Relaxed point defects in P (Cmce)

Each is one defect in a periodic cell, named by the atoms that it adds and removes. Nearby atoms may have rearranged, and its site needn't be the most stable one. Unless it was free, the lattice is the bulk crystal's, which may come from another functional.

One P vacancy (P47, charge +1), relaxed in r2SCAN+rVV10:
47
Lattice="-9.9047 0 0 0 -10.695 0 -4.9524 -5.3475 8.934" pbc="T T T"
P -3.163 -9.74 0.319
P -8.268 -4.275 0.427
P -4.975 -4.273 0.419
P -1.67 -4.292 0.404
P -6.487 -9.462 0.576
P -1.191 -10.131 1.306
P -4.714 -9.648 1.919
P -9.931 -4.313 1.883
P -6.626 -4.339 1.88
P -3.323 -4.316 1.872
P -8.163 -9.471 2.035
P -1.542 -11.941 2.607
P -4.831 -11.764 2.597
P -8.158 -11.584 2.623
P -6.663 -6.465 2.65
P -9.984 -6.435 2.644
P -3.339 -6.436 2.61
P -9.808 -11.818 4.072
P -6.484 -11.806 4.058
P -3.187 -11.782 4.056
P -4.986 -6.463 4.097
P -11.636 -6.417 4.104
P -8.335 -6.447 4.109
P -6.549 -9.671 4.736
P -9.903 -9.681 4.761
P -3.224 -9.647 4.782
P -11.668 -4.301 4.874
P -8.332 -4.334 4.863
P -5.049 -4.331 4.85
P -8.229 -9.586 6.183
P -4.904 -9.55 6.214
P -11.525 -9.599 6.274
P -10.004 -4.268 6.312
P -6.688 -4.341 6.328
P -13.33 -4.154 6.334
P -8.228 -11.685 7.029
P -4.934 -11.663 7.018
P -11.536 -11.7 7.068
P -6.688 -6.465 7.066
P -10.099 -6.354 7.113
P -13.395 -6.131 7.365
P -13.213 -11.694 8.505
P -9.872 -11.694 8.501
P -6.584 -11.715 8.481
P -8.382 -6.469 8.477
P -5.234 -6.328 8.709
P -11.649 -6.205 8.707

One P vacancy (P47, charge -1), loosely relaxed in r2SCAN+rVV10:
47
Lattice="-9.9047 0 0 0 -10.695 0 -4.9524 -5.3475 8.934" pbc="T T T"
P -8.262 -4.3 0.418
P -4.958 -4.299 0.404
P -1.646 -4.317 0.408
P -3.333 -9.666 0.463
P -6.562 -9.643 0.473
P -8.388 -9.829 1.668
P -1.498 -9.823 1.65
P -9.911 -4.384 1.884
P -6.604 -4.346 1.872
P -3.307 -4.344 1.863
P -4.939 -9.706 1.972
P -8.231 -11.858 2.6
P -1.638 -11.85 2.596
P -9.903 -6.496 2.645
P -4.939 -11.827 2.661
P -6.587 -6.447 2.668
P -3.32 -6.44 2.658
P -9.89 -11.808 4.063
P -6.608 -11.786 4.106
P -3.265 -11.782 4.103
P -11.566 -6.42 4.111
P -8.248 -6.424 4.118
P -4.955 -6.371 4.161
P -9.9 -9.672 4.768
P -3.277 -9.652 4.793
P -6.612 -9.648 4.785
P -11.574 -4.286 4.786
P -8.255 -4.287 4.784
P -4.96 -4.235 4.863
P -4.949 -9.585 6.247
P -9.911 -4.234 6.239
P -11.539 -9.616 6.263
P -8.26 -9.604 6.25
P -13.187 -4.21 6.305
P -6.643 -4.197 6.306
P -8.254 -11.705 7.047
P -4.945 -11.695 7.033
P -9.908 -6.329 6.994
P -11.546 -11.715 7.058
P -13.365 -6.188 7.347
P -6.448 -6.171 7.32
P -13.208 -11.737 8.511
P -9.897 -11.74 8.519
P -6.596 -11.75 8.499
P -8.285 -6.366 8.48
P -11.514 -6.343 8.494
P -4.942 -15.649 8.877

One P vacancy (P47, charge -3), relaxed in r2SCAN+rVV10:
47
Lattice="-9.9047 0 0 0 -10.695 0 -4.9524 -5.3475 8.934" pbc="T T T"
P -9.707 -10.694 0.014
P -8.261 -4.28 0.389
P -4.977 -4.28 0.384
P -1.68 -4.275 0.35
P -6.516 -9.685 0.451
P -3.204 -9.671 0.526
P -8.36 -9.812 1.586
P -9.932 -4.289 1.83
P -3.317 -4.264 1.832
P -4.891 -9.718 1.902
P -6.613 -4.307 1.86
P -1.652 -9.636 2.035
P -8.217 -11.786 2.607
P -9.9 -6.405 2.553
P -6.599 -6.417 2.647
P -3.327 -6.376 2.593
P -4.948 -11.809 2.723
P -1.698 -11.705 2.667
P -11.553 -6.397 4.024
P -9.892 -11.782 4.06
P -8.278 -6.378 4.078
P -4.939 -6.365 4.112
P -6.614 -11.771 4.158
P -3.324 -11.818 4.22
P -8.282 -4.222 4.689
P -9.892 -9.67 4.81
P -3.33 -9.668 4.846
P -11.567 -4.28 4.761
P -6.606 -9.649 4.89
P -4.942 -4.245 4.854
P -6.656 -4.318 6.248
P -9.898 -4.239 6.193
P -11.555 -9.619 6.279
P -8.281 -9.637 6.326
P -13.174 -4.259 6.302
P -4.952 -9.628 6.361
P -6.602 -6.376 6.897
P -9.837 -6.325 7.031
P -11.564 -11.724 7.064
P -8.265 -11.75 7.086
P -4.98 -11.747 7.09
P -13.318 -6.221 7.354
P -8.151 -6.366 8.405
P -13.214 -11.737 8.535
P -9.923 -11.743 8.535
P -11.469 -6.334 8.479
P -6.628 -11.756 8.566

One P vacancy (P47, charge -2, atomic moments summing to 0.5 μB), loosely relaxed in r2SCAN+rVV10:
47
Lattice="-9.9047 0 0 0 -10.695 0 -4.9524 -5.3475 8.934" pbc="T T T"
P -9.898 -0.2 0.025
P -8.25 -4.286 0.41
P -4.954 -4.29 0.398
P -1.649 -4.293 0.402
P -6.57 -9.674 0.455
P -3.327 -9.683 0.451
P -8.356 -9.809 1.658
P -1.542 -9.791 1.657
P -4.947 -9.699 1.923
P -9.903 -4.313 1.869
P -6.595 -4.305 1.868
P -3.307 -4.296 1.86
P -8.207 -11.792 2.615
P -1.681 -11.782 2.616
P -9.9 -6.435 2.617
P -6.587 -6.415 2.644
P -3.315 -6.404 2.632
P -4.946 -11.788 2.7
P -9.898 -11.781 4.043
P -11.559 -6.383 4.084
P -8.247 -6.386 4.095
P -4.95 -6.368 4.134
P -6.599 -11.764 4.156
P -3.288 -11.766 4.154
P -9.899 -9.658 4.788
P -6.601 -9.628 4.837
P -3.297 -9.634 4.845
P -11.567 -4.249 4.775
P -8.25 -4.244 4.773
P -4.954 -4.242 4.874
P -9.907 -4.235 6.226
P -11.534 -9.614 6.29
P -8.266 -9.604 6.282
P -4.951 -9.571 6.319
P -13.18 -4.245 6.309
P -6.638 -4.236 6.309
P -9.903 -6.333 6.98
P -11.546 -11.723 7.059
P -8.255 -11.717 7.054
P -4.948 -11.697 7.052
P -6.506 -6.235 7.235
P -13.307 -6.244 7.254
P -13.203 -11.725 8.519
P -9.898 -11.733 8.521
P -6.6 -11.734 8.512
P -11.516 -6.362 8.466
P -8.284 -6.371 8.46

One interstitial P atom (P49, charge +1), loosely relaxed in r2SCAN+rVV10:
49
Lattice="-9.9047 0 0 0 -10.695 0 -4.9524 -5.3475 8.934" pbc="T T T"
P -3.243 -9.684 0.347
P -9.883 -9.635 0.321
P -6.502 -9.617 0.272
P -1.715 -4.36 0.418
P -8.307 -4.298 0.472
P -5.031 -4.235 0.526
P -8.175 -9.549 1.727
P -1.599 -9.67 1.822
P -4.896 -9.629 1.793
P -9.98 -4.379 1.899
P -3.32 -4.352 1.925
P -6.694 -4.323 1.993
P -8.155 -11.65 2.484
P -4.885 -11.731 2.573
P -9.953 -6.509 2.626
P -6.601 -6.472 2.619
P -3.317 -6.475 2.642
P -1.584 -11.775 2.673
P -6.565 -11.763 4.024
P -9.727 -11.37 3.995
P -3.274 -11.715 4.098
P -8.264 -6.63 4.071
P -11.581 -6.469 4.119
P -4.964 -6.479 4.106
P -6.563 -9.63 4.762
P -3.293 -9.591 4.816
P -9.944 -9.328 4.835
P -8.258 -4.553 4.846
P -11.526 -4.385 4.924
P -4.936 -4.375 4.881
P -9.155 -12.729 5.549
P -8.222 -9.328 6.206
P -11.582 -9.614 6.311
P -4.957 -9.589 6.275
P -6.608 -4.389 6.314
P -9.873 -4.561 6.381
P -13.196 -4.383 6.362
P -4.959 -11.701 7.011
P -11.585 -11.741 7.074
P -8.436 -11.365 7.063
P -13.179 -6.485 7.138
P -6.562 -6.474 7.122
P -9.88 -6.634 7.177
P -6.681 -11.791 8.394
P -13.266 -11.716 8.549
P -9.996 -11.646 8.606
P -8.192 -6.482 8.61
P -11.539 -6.44 8.623
P -4.921 -6.432 8.596

One interstitial P atom (P49, charge +3), loosely relaxed in r2SCAN+rVV10:
49
Lattice="-9.9047 0 0 0 -10.695 0 -4.9524 -5.3475 8.934" pbc="T T T"
P -1.673 -4.357 0.279
P -8.211 -4.322 0.29
P -9.882 -9.72 0.378
P -6.541 -9.724 0.418
P -3.295 -9.725 0.443
P -4.956 -4.188 0.46
P -9.897 -4.378 1.706
P -8.224 -9.667 1.837
P -3.24 -4.302 1.844
P -4.924 -9.732 1.916
P -1.616 -9.697 1.859
P -6.655 -4.303 1.865
P -8.171 -11.786 2.632
P -9.891 -6.447 2.569
P -6.573 -6.401 2.611
P -3.302 -6.397 2.609
P -4.912 -11.842 2.717
P -1.645 -11.814 2.662
P -9.838 -11.422 3.995
P -8.248 -6.456 4.032
P -11.535 -6.447 4.039
P -4.936 -6.392 4.095
P -6.578 -11.692 4.168
P -3.256 -11.698 4.188
P -6.565 -9.531 4.755
P -3.302 -9.536 4.767
P -9.887 -9.328 4.775
P -11.507 -4.4 4.948
P -4.936 -4.299 4.919
P -8.284 -4.409 4.957
P -9.805 -12.82 5.706
P -11.545 -9.454 6.222
P -8.228 -9.403 6.209
P -4.939 -9.518 6.257
P -13.181 -4.371 6.384
P -6.596 -4.365 6.392
P -9.903 -4.638 6.458
P -4.938 -11.672 6.894
P -11.453 -11.537 6.999
P -8.374 -11.479 7.005
P -13.18 -6.487 7.139
P -6.594 -6.487 7.141
P -9.884 -6.696 7.235
P -6.596 -11.85 8.345
P -13.212 -11.815 8.374
P -9.916 -11.617 8.572
P -4.936 -6.493 8.591
P -11.569 -6.51 8.653
P -8.198 -6.507 8.659

One interstitial P atom (P49, charge -1), loosely relaxed in r2SCAN+rVV10:
49
Lattice="-9.9047 0 0 0 -10.695 0 -4.9524 -5.3475 8.934" pbc="T T T"
P -4.958 -4.263 0.312
P -8.236 -4.209 0.3
P -1.672 -4.189 0.287
P -6.681 -9.688 0.519
P -3.164 -9.676 0.514
P -9.865 -8.974 1.438
P -9.911 -4.024 1.733
P -6.596 -4.216 1.781
P -3.309 -4.203 1.771
P -4.927 -9.746 1.872
P -8.028 -9.752 2.289
P -1.834 -9.706 2.309
P -9.913 -6.182 2.311
P -6.585 -6.35 2.486
P -3.317 -6.334 2.479
P -4.938 -11.846 2.704
P -8.219 -11.895 2.777
P -1.656 -11.859 2.764
P -11.502 -6.369 3.849
P -8.323 -6.397 3.841
P -4.949 -6.344 3.971
P -9.897 -11.891 4.231
P -6.535 -11.88 4.223
P -3.335 -11.876 4.217
P -11.542 -4.316 4.701
P -8.301 -4.34 4.685
P -4.958 -4.26 4.772
P -9.902 -9.77 4.927
P -6.558 -9.735 4.955
P -3.335 -9.734 4.965
P -13.166 -4.291 6.222
P -9.914 -4.268 6.186
P -6.679 -4.332 6.175
P -4.95 -9.769 6.447
P -11.56 -9.747 6.39
P -8.239 -9.728 6.377
P -6.676 -6.465 6.86
P -13.15 -6.434 6.882
P -9.904 -6.336 7.081
P -11.576 -11.85 7.176
P -4.951 -11.87 7.226
P -8.23 -11.827 7.175
P -5.015 -14.779 8.345
P -4.971 -6.245 8.289
P -11.612 -6.394 8.48
P -8.194 -6.391 8.475
P -9.902 -11.769 8.608
P -13.211 -11.754 8.687
P -6.601 -11.739 8.682

One interstitial P atom (P49, charge -3), loosely relaxed in r2SCAN+rVV10:
49
Lattice="-9.9047 0 0 0 -10.695 0 -4.9524 -5.3475 8.934" pbc="T T T"
P -3.285 -9.585 0.013
P -9.86 -9.632 0.299
P -6.647 -9.619 0.283
P -1.626 -4.454 0.477
P -8.236 -4.29 0.526
P -4.964 -4.27 0.562
P -4.895 -9.579 1.614
P -1.721 -9.532 1.596
P -8.244 -9.683 1.829
P -3.264 -4.38 1.96
P -9.877 -4.335 2
P -6.624 -4.334 2.042
P -5.018 -11.605 2.378
P -1.72 -11.619 2.418
P -8.302 -11.805 2.577
P -9.824 -6.451 2.671
P -6.62 -6.482 2.72
P -3.289 -6.497 2.664
P -3.392 -11.734 3.813
P -10.003 -11.774 3.992
P -11.51 -6.511 4.105
P -4.936 -6.501 4.15
P -8.243 -6.526 4.239
P -6.835 -11.904 4.286
P -10.09 -9.631 4.582
P -6.678 -9.728 4.747
P -3.438 -9.723 4.837
P -4.947 -4.377 4.85
P -11.54 -4.388 4.851
P -8.24 -4.368 4.95
P -8.311 -12.491 5.845
P -8.43 -9.201 5.945
P -11.614 -9.648 6.199
P -5.084 -9.747 6.313
P -13.195 -4.362 6.294
P -9.939 -4.393 6.371
P -6.57 -4.373 6.391
P -11.49 -11.703 7.086
P -13.205 -6.462 7.08
P -9.927 -6.499 7.076
P -6.564 -6.507 7.071
P -4.958 -11.824 7.233
P -8.151 -10.992 7.392
P -8.245 -6.423 8.518
P -13.143 -11.717 8.572
P -9.894 -11.644 8.597
P -11.566 -6.423 8.555
P -4.936 -6.443 8.554
P -6.434 -11.963 8.849

One interstitial P atom (P49, charge +2, atomic moments summing to 0.5 μB), loosely relaxed in r2SCAN+rVV10:
49
Lattice="-9.9047 0 0 0 -10.695 0 -4.9524 -5.3475 8.934" pbc="T T T"
P -9.879 -9.676 0.343
P -6.501 -9.663 0.334
P -3.255 -9.712 0.401
P -1.709 -4.357 0.356
P -8.283 -4.282 0.412
P -5.02 -4.206 0.501
P -1.596 -9.684 1.845
P -8.185 -9.587 1.761
P -9.964 -4.371 1.828
P -4.899 -9.679 1.855
P -6.69 -4.307 1.949
P -3.299 -4.321 1.885
P -8.151 -11.692 2.534
P -4.886 -11.784 2.644
P -9.934 -6.489 2.583
P -6.591 -6.443 2.597
P -3.316 -6.441 2.607
P -1.601 -11.797 2.671
P -9.758 -11.381 3.982
P -8.261 -6.573 4.032
P -6.566 -11.714 4.079
P -3.256 -11.706 4.148
P -11.568 -6.468 4.067
P -4.954 -6.448 4.081
P -6.561 -9.567 4.74
P -3.296 -9.559 4.782
P -9.925 -9.318 4.801
P -8.257 -4.519 4.905
P -11.516 -4.416 4.949
P -4.931 -4.366 4.921
P -9.443 -12.763 5.62
P -8.225 -9.346 6.191
P -11.575 -9.541 6.269
P -4.949 -9.54 6.253
P -9.877 -4.612 6.42
P -13.182 -4.398 6.388
P -6.598 -4.398 6.367
P -11.553 -11.653 7.037
P -4.956 -11.669 6.957
P -8.414 -11.398 7.032
P -6.565 -6.503 7.144
P -9.872 -6.677 7.217
P -13.17 -6.509 7.153
P -6.651 -11.815 8.363
P -13.266 -11.717 8.482
P -9.976 -11.621 8.576
P -11.543 -6.475 8.649
P -8.184 -6.506 8.646
P -4.918 -6.466 8.609

One interstitial P atom (P49, charge -2, atomic moments summing to 0.4 μB), relaxed in r2SCAN+rVV10:
49
Lattice="-9.9047 0 0 0 -10.695 0 -4.9524 -5.3475 8.934" pbc="T T T"
P -3.29 -9.556 0.034
P -9.867 -9.603 0.286
P -6.631 -9.607 0.273
P -8.253 -4.295 0.512
P -4.965 -4.287 0.541
P -1.633 -4.338 0.545
P -4.896 -9.534 1.624
P -1.711 -9.479 1.604
P -8.239 -9.631 1.803
P -3.303 -4.355 1.99
P -9.873 -4.323 2.015
P -6.633 -4.318 2.021
P -5.001 -11.573 2.405
P -1.7 -11.57 2.417
P -8.29 -11.752 2.539
P -9.877 -6.462 2.682
P -6.618 -6.473 2.68
P -3.303 -6.488 2.665
P -3.359 -11.708 3.826
P -9.988 -11.748 3.955
P -11.546 -6.499 4.126
P -4.958 -6.513 4.135
P -6.786 -11.913 4.209
P -8.25 -6.579 4.185
P -10.014 -9.637 4.68
P -6.631 -9.756 4.756
P -3.357 -9.691 4.82
P -11.559 -4.385 4.87
P -8.253 -4.443 4.93
P -4.963 -4.395 4.861
P -8.293 -12.62 5.751
P -8.333 -9.303 6.062
P -11.583 -9.668 6.245
P -5.016 -9.692 6.278
P -13.216 -4.359 6.314
P -9.936 -4.432 6.37
P -6.589 -4.411 6.382
P -11.519 -11.743 7.116
P -13.208 -6.459 7.1
P -9.923 -6.527 7.103
P -6.565 -6.525 7.11
P -4.967 -11.76 7.159
P -8.227 -11.224 7.323
P -8.244 -6.401 8.55
P -13.192 -11.733 8.581
P -11.567 -6.423 8.574
P -4.934 -6.426 8.58
P -6.525 -11.804 8.725
P -9.938 -11.711 8.655
